Relaxed structures from a DFT study of Ru(EtCp)2 adsorbed on a free monolayer of WSe2

They can include metastable forms and reference structures, such as a clean host or a free molecule. Learned potentials proposed many of the starting structures, and made any amorphous part.

A slab (C14H18RuSe32W16), relaxed in r2SCAN+rVV10 with the first atom held:
81
Lattice="13.1999 0 0 -6.5999 11.4314 0 0 0 27" pbc="T T F"
Se 1.65 0.953 5
Se 4.949 0.953 5.001
Se 8.249 0.951 5.004
Se 11.549 0.952 5.002
Se -0.001 3.812 5.002
Se 3.299 3.811 5.003
Se 6.598 3.811 5.003
Se 9.898 3.81 5.003
Se -1.653 6.667 5.002
Se 1.651 6.669 5.004
Se 4.947 6.67 5.006
Se 8.248 6.667 5.003
Se -3.302 9.525 5.001
Se -0.001 9.526 5.003
Se 3.297 9.527 5.006
Se 6.597 9.525 5.002
W 0.001 1.906 6.664
W 3.299 1.905 6.667
W 6.597 1.906 6.667
W 9.9 1.905 6.667
W -1.652 4.762 6.668
W 1.649 4.763 6.668
W 4.948 4.762 6.668
W 8.249 4.762 6.668
W -3.302 7.62 6.667
W -0.003 7.618 6.665
W 3.297 7.623 6.672
W 6.599 7.621 6.668
W -4.951 10.479 6.664
W -1.653 10.479 6.665
W 1.648 10.479 6.671
W 4.948 10.479 6.667
Se 1.649 0.952 8.331
Se 4.949 0.952 8.333
Se 8.247 0.958 8.331
Se 11.555 0.955 8.329
Se -0.001 3.809 8.332
Se 3.299 3.81 8.334
Se 6.598 3.81 8.334
Se 9.899 3.809 8.334
Se -1.652 6.668 8.332
Se 1.644 6.667 8.334
Se 4.95 6.667 8.332
Se 8.25 6.667 8.333
Se -3.303 9.526 8.331
Se -0.009 9.521 8.328
Se 3.299 9.53 8.339
Se 6.601 9.528 8.329
H 1.227 10.546 10.63
H 3.267 7.558 10.716
H 10.445 0.096 10.954
H 6.335 7.185 11.009
H 5.281 9.474 11.055
H 9.594 1.582 11.304
H 7.545 8.441 11.311
C 6.659 7.948 11.72
C 1.298 10.627 11.703
C 10.025 0.688 11.775
C 3.307 7.624 11.793
C 5.539 8.956 11.986
H 11.948 1.589 12.193
H 1.498 6.467 12.435
H -0.49 9.479 12.416
C 2.324 11.331 12.411
C 4.317 8.306 12.545
H 6.949 7.438 12.642
C 0.389 10.062 12.648
C 11.131 1.107 12.732
C 2.37 7.044 12.703
H 5.896 9.723 12.679
Ru 2.369 9.209 12.953
H 11.533 0.243 13.262
H 10.761 1.815 13.476
C 2.04 11.189 13.808
C 3.993 8.136 13.931
C 2.797 7.361 14.029
C 0.85 10.409 13.954
H 9.223 0.172 14.615
H 4.567 8.526 14.758
H 2.303 7.067 14.941
H 0.383 10.135 14.887

A slab (C14H18RuSe32W16), relaxed in r2SCAN+rVV10 with the first atom held:
81
Lattice="13.1999 0 0 -6.5999 11.4314 0 0 0 27" pbc="T T F"
Se 1.65 0.953 5
Se 8.251 0.95 5.001
Se 4.95 0.951 5
Se 11.552 0.952 5.001
Se 0.001 3.808 4.997
Se 3.301 3.808 4.996
Se 6.602 3.807 4.996
Se 9.902 3.806 4.996
Se -1.647 6.667 4.996
Se 1.651 6.67 4.997
Se 4.948 6.666 4.994
Se 8.253 6.664 4.992
Se -3.299 9.526 4.997
Se 0.001 9.526 5.001
Se 3.3 9.526 5
Se 6.601 9.525 4.996
W 0.002 1.905 6.666
W 3.3 1.905 6.664
W 6.601 1.904 6.663
W 9.901 1.904 6.664
W -1.649 4.762 6.66
W 1.651 4.764 6.659
W 4.952 4.762 6.659
W 8.252 4.761 6.659
W -3.3 7.617 6.659
W 0.001 7.621 6.664
W 3.301 7.62 6.663
W 6.601 7.614 6.656
W -4.949 10.477 6.662
W -1.65 10.477 6.664
W 1.651 10.477 6.667
W 4.951 10.477 6.664
Se 1.652 0.951 8.331
Se 4.95 0.952 8.328
Se 8.25 0.952 8.331
Se 11.549 0.952 8.329
Se 0.002 3.815 8.325
Se 3.3 3.815 8.324
Se 6.604 3.811 8.324
Se 9.902 3.81 8.327
Se -1.65 6.667 8.326
Se 1.651 6.667 8.327
Se 4.953 6.665 8.325
Se 8.251 6.665 8.323
Se -3.302 9.52 8.325
Se -0.001 9.525 8.331
Se 3.303 9.524 8.331
Se 6.602 9.514 8.319
H 6.584 11.074 10.616
H 3.155 2.179 10.793
H -2.982 10.933 10.895
H 0.526 2.374 10.969
H 5.641 2.074 11.216
H 5.065 3.746 11.171
H -1.193 2.46 11.272
C 5.004 2.804 11.722
C 6.512 11.17 11.687
C -0.221 2.334 11.769
C 3.559 2.308 11.803
C -3.072 11.139 11.952
H 0.046 4.437 12.212
H 2.939 3.067 12.287
C -0.169 0.978 12.4
H 6.51 9.042 12.388
C 3.445 1.013 12.536
C 6.472 10.094 12.625
H 5.414 2.967 12.72
C -0.003 3.484 12.742
H -3.081 9.095 12.869
C -3.122 10.166 12.996
Ru -4.969 11.325 13.008
H 0.928 3.351 13.298
H -0.817 3.548 13.466
C -0.255 0.653 13.793
C 6.37 10.662 13.931
C 3.349 0.833 13.955
C -3.23 10.864 14.238
H -0.329 1.363 14.603
H 3.28 1.627 14.684
H 6.319 10.115 14.86
H -3.286 10.412 15.216

The free adsorbate (C14H18Ru), relaxed in r2SCAN+rVV10:
33
C14H18Ru
Ru -1.104 -0.437 0.336
C -0.244 -2.155 -0.683
C 0.815 -1.357 -0.141
C 1.952 -0.768 -0.91
C 3.12 -1.747 -1.047
C 0.64 -1.337 1.281
C -0.517 -2.109 1.608
C -1.064 -2.616 0.391
H -0.39 -2.369 -1.732
H 1.599 -0.472 -1.902
H 2.293 0.145 -0.415
H 3.501 -2.033 -0.066
H 3.94 -1.304 -1.615
H 2.803 -2.658 -1.558
H 1.28 -0.824 1.984
H -0.907 -2.281 2.6
H -1.942 -3.237 0.3
C -1.602 1.521 1.151
C -1.136 1.682 -0.194
C 0.028 2.503 -0.653
C 1.048 2.788 0.441
C -2.039 0.961 -1.04
C -3.05 0.364 -0.226
C -2.778 0.711 1.132
H -1.142 1.939 2.033
H 0.511 1.989 -1.49
H -0.344 3.454 -1.056
H 1.382 1.86 0.908
H 0.623 3.42 1.223
H 1.92 3.304 0.038
H -1.966 0.889 -2.115
H -3.873 -0.24 -0.574
H -3.358 0.414 1.992
